Relaxed structures from a DFT study of AlMe3 adsorbed on GaN(0001), with H on three in four of the top Ga atoms

They can include metastable forms and reference structures, such as a clean host or a free molecule. Learned potentials proposed many of the starting structures, and made any amorphous part.

A slab (AlC3Ga48H27N48), relaxed in r2SCAN+rVV10 with the first 57 atoms held:
127
Lattice="11.0056 0 0 -5.5028 9.5311 0 0 0 32" pbc="T T F"
H 1.828 0.011 5
H -0.904 1.589 5
H 1.828 3.166 5
H 7.331 3.188 5
H 4.598 4.766 5
H 7.331 6.343 5
H 1.828 6.365 5
H -0.904 7.943 5
H 1.828 9.52 5
N 7.339 0.003 6.02
N 4.586 1.589 5.953
N 10.085 1.589 6.02
N 1.836 3.18 6.02
N 7.339 3.174 6.02
N -0.917 4.766 5.953
N 4.582 4.766 6.02
N -3.667 6.357 6.02
N 1.836 6.351 6.02
N -0.921 7.943 6.02
N 4.586 7.943 5.953
N -3.667 9.528 6.02
Ga 3.708 0.068 6.603
Ga 0.917 1.589 6.64
Ga 6.341 1.589 6.603
Ga 3.708 3.109 6.603
Ga -1.795 3.245 6.603
Ga 0.839 4.766 6.603
Ga 6.42 4.766 6.64
Ga -1.795 6.286 6.603
Ga 3.708 6.422 6.603
Ga 0.917 7.943 6.64
Ga 6.341 7.943 6.603
Ga 3.708 9.463 6.603
N 3.668 0 8.559
N 9.171 0 8.559
N 0.917 1.589 8.559
N 6.42 1.589 8.559
N -1.834 3.177 8.559
N 3.668 3.177 8.559
N 0.917 4.766 8.559
N 6.42 4.766 8.559
N -1.834 6.354 8.559
N 3.668 6.354 8.559
N -4.586 7.943 8.559
N 0.917 7.943 8.559
Ga 1.834 0 9.197
Ga 7.337 0 9.197
Ga -0.917 1.589 9.197
Ga 4.586 1.589 9.197
Ga 1.834 3.177 9.197
Ga 7.337 3.177 9.197
Ga -0.917 4.766 9.197
Ga 4.586 4.766 9.197
Ga -3.668 6.354 9.197
Ga 1.834 6.354 9.197
Ga -0.917 7.943 9.197
Ga 4.586 7.943 9.197
N 1.825 0 11.133
N 7.34 0.004 11.143
N -0.912 1.581 11.136
N 4.587 1.595 11.144
N 1.839 3.167 11.134
N 7.326 3.179 11.139
N 4.588 4.767 11.139
N 1.843 6.358 11.131
N 7.326 6.353 11.135
N 4.586 7.942 11.139
N -0.913 7.95 11.144
N -0.918 4.763 11.167
Ga -1.861 6.374 11.747
Ga 3.649 0.017 11.767
Ga 0.918 1.585 11.814
Ga 6.419 1.593 11.789
Ga 9.151 3.141 11.764
Ga 3.669 3.188 11.802
Ga 0.957 4.762 11.759
Ga 6.413 4.769 11.82
Ga 3.68 6.356 11.811
Ga 0.935 7.939 11.772
Ga 6.412 7.944 11.813
Ga 3.681 9.522 11.803
N 3.652 0.007 13.713
N 9.168 0.002 13.741
N 0.915 1.582 13.732
N 3.664 3.172 13.74
N 9.154 3.16 13.729
N 0.943 4.762 13.72
N 6.421 4.77 13.74
N -1.842 6.369 13.739
N 3.659 6.351 13.733
N 0.934 7.938 13.716
N 6.419 7.936 13.732
N 6.422 1.596 13.752
Ga -0.907 4.754 13.988
Ga -0.907 7.962 14.241
Ga 7.338 0.001 14.316
Ga 4.579 1.584 14.31
Ga 4.583 4.782 14.45
Ga -0.894 1.579 14.455
Ga 1.829 3.15 14.464
Ga 7.325 3.211 14.473
Ga 1.857 6.346 14.46
Ga 7.296 6.359 14.485
Ga 4.592 7.927 14.459
Ga -3.701 9.518 14.458
H -0.812 8.126 15.908
H 10.062 1.608 16.013
H 7.348 3.149 16.031
H 1.805 3.199 16.018
H 4.575 4.739 16.01
H -3.595 6.355 16.034
H 1.737 6.364 16.015
H 4.578 7.946 16.015
H -3.616 9.511 16.014
H 8.409 0.295 16.169
H 4.352 2.687 16.157
C 4.508 1.666 16.536
C 1.927 9.493 16.543
Al -0.089 9.397 16.791
H 3.55 1.414 16.998
H 2.159 8.538 17.022
H 7.33 0.736 17.324
H 5.22 1.948 17.331
C -0.447 8.808 18.603
H 0.003 7.832 18.801
H -1.522 8.706 18.776
H -0.061 9.504 19.354

A slab (AlC3Ga48H27N48), relaxed in r2SCAN+rVV10 with the first 57 atoms held:
127
Lattice="11.0056 0 0 -5.5028 9.5311 0 0 0 32" pbc="T T F"
H 1.828 0.011 5
H -0.904 1.589 5
H 1.828 3.166 5
H 7.331 3.188 5
H 4.598 4.766 5
H 7.331 6.343 5
H 1.828 6.365 5
H -0.904 7.943 5
H 1.828 9.52 5
N 7.339 0.003 6.02
N 4.586 1.589 5.953
N 10.085 1.589 6.02
N 1.836 3.18 6.02
N 7.339 3.174 6.02
N -0.917 4.766 5.953
N 4.582 4.766 6.02
N -3.667 6.357 6.02
N 1.836 6.351 6.02
N -0.921 7.943 6.02
N 4.586 7.943 5.953
N -3.667 9.528 6.02
Ga 3.708 0.068 6.603
Ga 0.917 1.589 6.64
Ga 6.341 1.589 6.603
Ga 3.708 3.109 6.603
Ga -1.795 3.245 6.603
Ga 0.839 4.766 6.603
Ga 6.42 4.766 6.64
Ga -1.795 6.286 6.603
Ga 3.708 6.422 6.603
Ga 0.917 7.943 6.64
Ga 6.341 7.943 6.603
Ga 3.708 9.463 6.603
N 3.668 0 8.559
N 9.171 0 8.559
N 0.917 1.589 8.559
N 6.42 1.589 8.559
N -1.834 3.177 8.559
N 3.668 3.177 8.559
N 0.917 4.766 8.559
N 6.42 4.766 8.559
N -1.834 6.354 8.559
N 3.668 6.354 8.559
N -4.586 7.943 8.559
N 0.917 7.943 8.559
Ga 1.834 0 9.197
Ga 7.337 0 9.197
Ga -0.917 1.589 9.197
Ga 4.586 1.589 9.197
Ga 1.834 3.177 9.197
Ga 7.337 3.177 9.197
Ga -0.917 4.766 9.197
Ga 4.586 4.766 9.197
Ga -3.668 6.354 9.197
Ga 1.834 6.354 9.197
Ga -0.917 7.943 9.197
Ga 4.586 7.943 9.197
N 1.834 0.008 11.133
N 7.329 -0.001 11.135
N -0.91 1.591 11.13
N 4.586 1.59 11.144
N 1.84 3.171 11.134
N 7.328 3.179 11.135
N 4.591 4.759 11.137
N 7.337 6.345 11.135
N 1.831 6.36 11.134
N -0.913 7.949 11.137
N -0.917 4.767 11.169
N 4.585 7.939 11.162
Ga 3.666 0.004 11.793
Ga 9.156 0.026 11.762
Ga 0.919 1.593 11.815
Ga 6.419 1.59 11.8
Ga 3.67 3.177 11.805
Ga 9.15 3.151 11.771
Ga 0.95 4.761 11.772
Ga 6.418 4.762 11.825
Ga 3.655 6.322 11.773
Ga -1.845 6.384 11.776
Ga -4.555 7.943 11.763
Ga 0.916 7.946 11.817
N 9.171 0.023 13.72
N 0.914 1.596 13.726
N 6.43 1.588 13.737
N 3.666 3.183 13.742
N 9.158 3.154 13.733
N 0.944 4.766 13.736
N 6.42 4.766 13.74
N 3.652 6.331 13.739
N -4.564 7.933 13.721
N 0.917 7.944 13.735
N -1.848 9.525 13.727
N -1.842 6.375 13.754
Ga -0.913 4.758 14.001
Ga 4.585 7.939 13.994
Ga 4.585 1.586 14.287
Ga 1.819 0.02 14.44
Ga -0.903 7.96 14.445
Ga 1.835 9.527 14.447
Ga -0.889 1.589 14.481
Ga 1.839 3.156 14.478
Ga 7.319 3.185 14.478
Ga 4.601 4.75 14.485
Ga 7.317 6.331 14.484
Ga 1.82 6.375 14.482
H 4.591 1.551 15.992
H 10.081 1.582 16.032
H 1.829 3.174 16.032
H 7.345 3.182 16.031
H 4.583 4.762 16.039
H -3.659 6.388 16.037
H 1.807 6.364 16.036
H -3.723 9.505 15.992
H 1.895 9.521 16
C -0.915 8.202 16.439
H -1.856 8.738 16.636
H 0.029 8.734 16.637
H -0.913 7.311 17.066
Al 4.611 0.871 17.583
H 2.063 1.258 17.835
H 7.088 1.54 17.818
C 6.338 1.061 18.448
C 2.914 1.088 18.493
H 6.746 0.096 18.762
H 2.69 0.21 19.108
H 2.991 1.943 19.172
H 6.212 1.67 19.348

A slab (AlC3Ga48H27N48), relaxed in r2SCAN+rVV10 with the first 57 atoms held:
127
Lattice="11.0056 0 0 -5.5028 9.5311 0 0 0 32" pbc="T T F"
H 1.828 0.011 5
H -0.904 1.589 5
H 1.828 3.166 5
H 7.331 3.188 5
H 4.598 4.766 5
H 7.331 6.343 5
H 1.828 6.365 5
H -0.904 7.943 5
H 1.828 9.52 5
N 7.339 0.003 6.02
N 4.586 1.589 5.953
N 10.085 1.589 6.02
N 1.836 3.18 6.02
N 7.339 3.174 6.02
N -0.917 4.766 5.953
N 4.582 4.766 6.02
N -3.667 6.357 6.02
N 1.836 6.351 6.02
N -0.921 7.943 6.02
N 4.586 7.943 5.953
N -3.667 9.528 6.02
Ga 3.708 0.068 6.603
Ga 0.917 1.589 6.64
Ga 6.341 1.589 6.603
Ga 3.708 3.109 6.603
Ga -1.795 3.245 6.603
Ga 0.839 4.766 6.603
Ga 6.42 4.766 6.64
Ga -1.795 6.286 6.603
Ga 3.708 6.422 6.603
Ga 0.917 7.943 6.64
Ga 6.341 7.943 6.603
Ga 3.708 9.463 6.603
N 3.668 0 8.559
N 9.171 0 8.559
N 0.917 1.589 8.559
N 6.42 1.589 8.559
N -1.834 3.177 8.559
N 3.668 3.177 8.559
N 0.917 4.766 8.559
N 6.42 4.766 8.559
N -1.834 6.354 8.559
N 3.668 6.354 8.559
N -4.586 7.943 8.559
N 0.917 7.943 8.559
Ga 1.834 0 9.197
Ga 7.337 0 9.197
Ga -0.917 1.589 9.197
Ga 4.586 1.589 9.197
Ga 1.834 3.177 9.197
Ga 7.337 3.177 9.197
Ga -0.917 4.766 9.197
Ga 4.586 4.766 9.197
Ga -3.668 6.354 9.197
Ga 1.834 6.354 9.197
Ga -0.917 7.943 9.197
Ga 4.586 7.943 9.197
N 1.832 0 11.138
N -0.909 1.578 11.136
N 4.577 1.589 11.144
N 1.84 3.167 11.136
N 7.328 3.179 11.144
N 4.583 4.767 11.136
N 1.84 6.363 11.135
N 7.329 6.358 11.131
N 4.587 7.943 11.14
N -0.912 7.951 11.136
N 1.839 9.522 11.143
N -0.916 4.769 11.166
Ga 6.41 1.573 11.747
Ga 9.169 3.147 11.742
Ga 0.923 1.583 11.816
Ga 3.669 3.186 11.805
Ga 0.959 4.765 11.758
Ga 6.405 4.785 11.791
Ga -1.856 6.39 11.764
Ga 3.676 6.36 11.811
Ga 0.916 7.935 11.806
Ga 6.414 7.947 11.813
Ga -1.846 9.528 11.8
Ga 3.682 9.521 11.806
N 9.18 0.007 13.75
N 0.913 1.587 13.733
N 6.417 1.581 13.712
N 3.665 3.18 13.749
N 9.169 3.166 13.727
N 0.942 4.763 13.72
N 6.411 4.78 13.722
N -1.842 6.383 13.729
N 3.669 6.35 13.731
N -4.58 7.932 13.734
N 0.92 7.944 13.742
N -1.833 9.526 13.739
Ga -0.907 4.784 13.985
Ga 7.321 3.203 14.241
Ga 4.571 1.588 14.303
Ga 1.848 9.525 14.31
Ga -3.689 9.517 14.449
Ga -0.886 1.571 14.472
Ga 1.824 3.155 14.467
Ga 4.575 4.782 14.465
Ga 1.856 6.353 14.453
Ga 7.32 6.364 14.477
Ga 4.603 7.922 14.462
Ga -0.907 7.956 14.467
H 7.251 3.022 15.906
H 1.845 0.021 16.009
H -0.965 1.671 16.026
H 1.795 3.199 16.021
H 4.639 4.747 16.022
H -3.62 6.283 16.028
H 1.814 6.346 16.011
H 4.585 7.934 16.017
H -0.893 7.957 16.027
H 3.49 1.288 16.145
H 2.177 8.453 16.155
C 4.471 1.623 16.516
C 1.929 9.46 16.519
Al 6.493 1.726 16.73
H 8.357 0.239 17.013
H 4.247 2.581 16.992
H 4.574 0.85 17.296
H 1.2 9.145 17.283
C 6.822 2.301 18.554
H 7.893 2.411 18.747
H 6.36 3.273 18.748
H 6.429 1.598 19.294

A slab (Ga48H18N48), relaxed in r2SCAN+rVV10 with the first 57 atoms held:
114
Lattice="11.0056 0 0 -5.5028 9.5311 0 0 0 28" pbc="T T F"
H 1.828 0.011 5
H -0.904 1.589 5
H 1.828 3.166 5
H 7.331 3.188 5
H 4.598 4.766 5
H 7.331 6.343 5
H 1.828 6.365 5
H -0.904 7.943 5
H 1.828 9.52 5
N 7.339 0.003 6.02
N 4.586 1.589 5.953
N 10.085 1.589 6.02
N 1.836 3.18 6.02
N 7.339 3.174 6.02
N -0.917 4.766 5.953
N 4.582 4.766 6.02
N -3.667 6.357 6.02
N 1.836 6.351 6.02
N -0.921 7.943 6.02
N 4.586 7.943 5.953
N -3.667 9.528 6.02
Ga 3.708 0.068 6.603
Ga 0.917 1.589 6.64
Ga 6.341 1.589 6.603
Ga 3.708 3.109 6.603
Ga -1.795 3.245 6.603
Ga 0.839 4.766 6.603
Ga 6.42 4.766 6.64
Ga -1.795 6.286 6.603
Ga 3.708 6.422 6.603
Ga 0.917 7.943 6.64
Ga 6.341 7.943 6.603
Ga 3.708 9.463 6.603
N 3.668 0 8.559
N 9.171 0 8.559
N 0.917 1.589 8.559
N 6.42 1.589 8.559
N -1.834 3.177 8.559
N 3.668 3.177 8.559
N 0.917 4.766 8.559
N 6.42 4.766 8.559
N -1.834 6.354 8.559
N 3.668 6.354 8.559
N -4.586 7.943 8.559
N 0.917 7.943 8.559
Ga 1.834 0 9.197
Ga 7.337 0 9.197
Ga -0.917 1.589 9.197
Ga 4.586 1.589 9.197
Ga 1.834 3.177 9.197
Ga 7.337 3.177 9.197
Ga -0.917 4.766 9.197
Ga 4.586 4.766 9.197
Ga -3.668 6.354 9.197
Ga 1.834 6.354 9.197
Ga -0.917 7.943 9.197
Ga 4.586 7.943 9.197
N 1.828 0.01 11.132
N 7.334 0.008 11.132
N -0.909 1.589 11.131
N 4.588 1.598 11.135
N 1.841 3.167 11.134
N 7.325 3.178 11.133
N 4.591 4.757 11.134
N 7.326 6.346 11.133
N 1.837 6.355 11.13
N -0.914 4.757 11.163
N 4.585 7.942 11.164
N -0.913 7.951 11.162
Ga -1.86 6.352 11.732
Ga 3.651 0.046 11.774
Ga 9.158 0.029 11.777
Ga 0.917 1.595 11.829
Ga 6.41 1.594 11.826
Ga 9.144 3.142 11.775
Ga 3.673 3.175 11.828
Ga 0.956 4.754 11.773
Ga 6.411 4.755 11.83
Ga 3.665 6.32 11.778
Ga -4.559 7.948 11.778
Ga 0.955 7.948 11.779
N 3.646 0.02 13.729
N 9.159 0.024 13.734
N 0.92 1.586 13.739
N 6.424 1.591 13.739
N 3.67 3.178 13.742
N 9.16 3.153 13.73
N 0.947 4.768 13.728
N 6.42 4.768 13.74
N 3.646 6.337 13.736
N -1.851 6.353 13.745
N -4.568 7.936 13.735
N 0.94 7.946 13.732
Ga -0.9 4.736 14.008
Ga 4.577 7.943 14.011
Ga -0.91 7.972 14.011
Ga 1.818 0.018 14.494
Ga 7.326 0.035 14.495
Ga -0.885 1.589 14.493
Ga 4.601 1.613 14.488
Ga 1.858 3.15 14.491
Ga 7.313 3.178 14.49
Ga 4.592 4.741 14.49
Ga 7.29 6.327 14.502
Ga 1.83 6.356 14.496
H 4.58 1.539 16.033
H 10.075 1.587 16.039
H 1.795 3.206 16.036
H 7.375 3.195 16.036
H 4.583 4.817 16.036
H -3.624 6.381 16.046
H 1.785 6.369 16.043
H -3.671 9.488 16.039
H 1.842 9.485 16.039
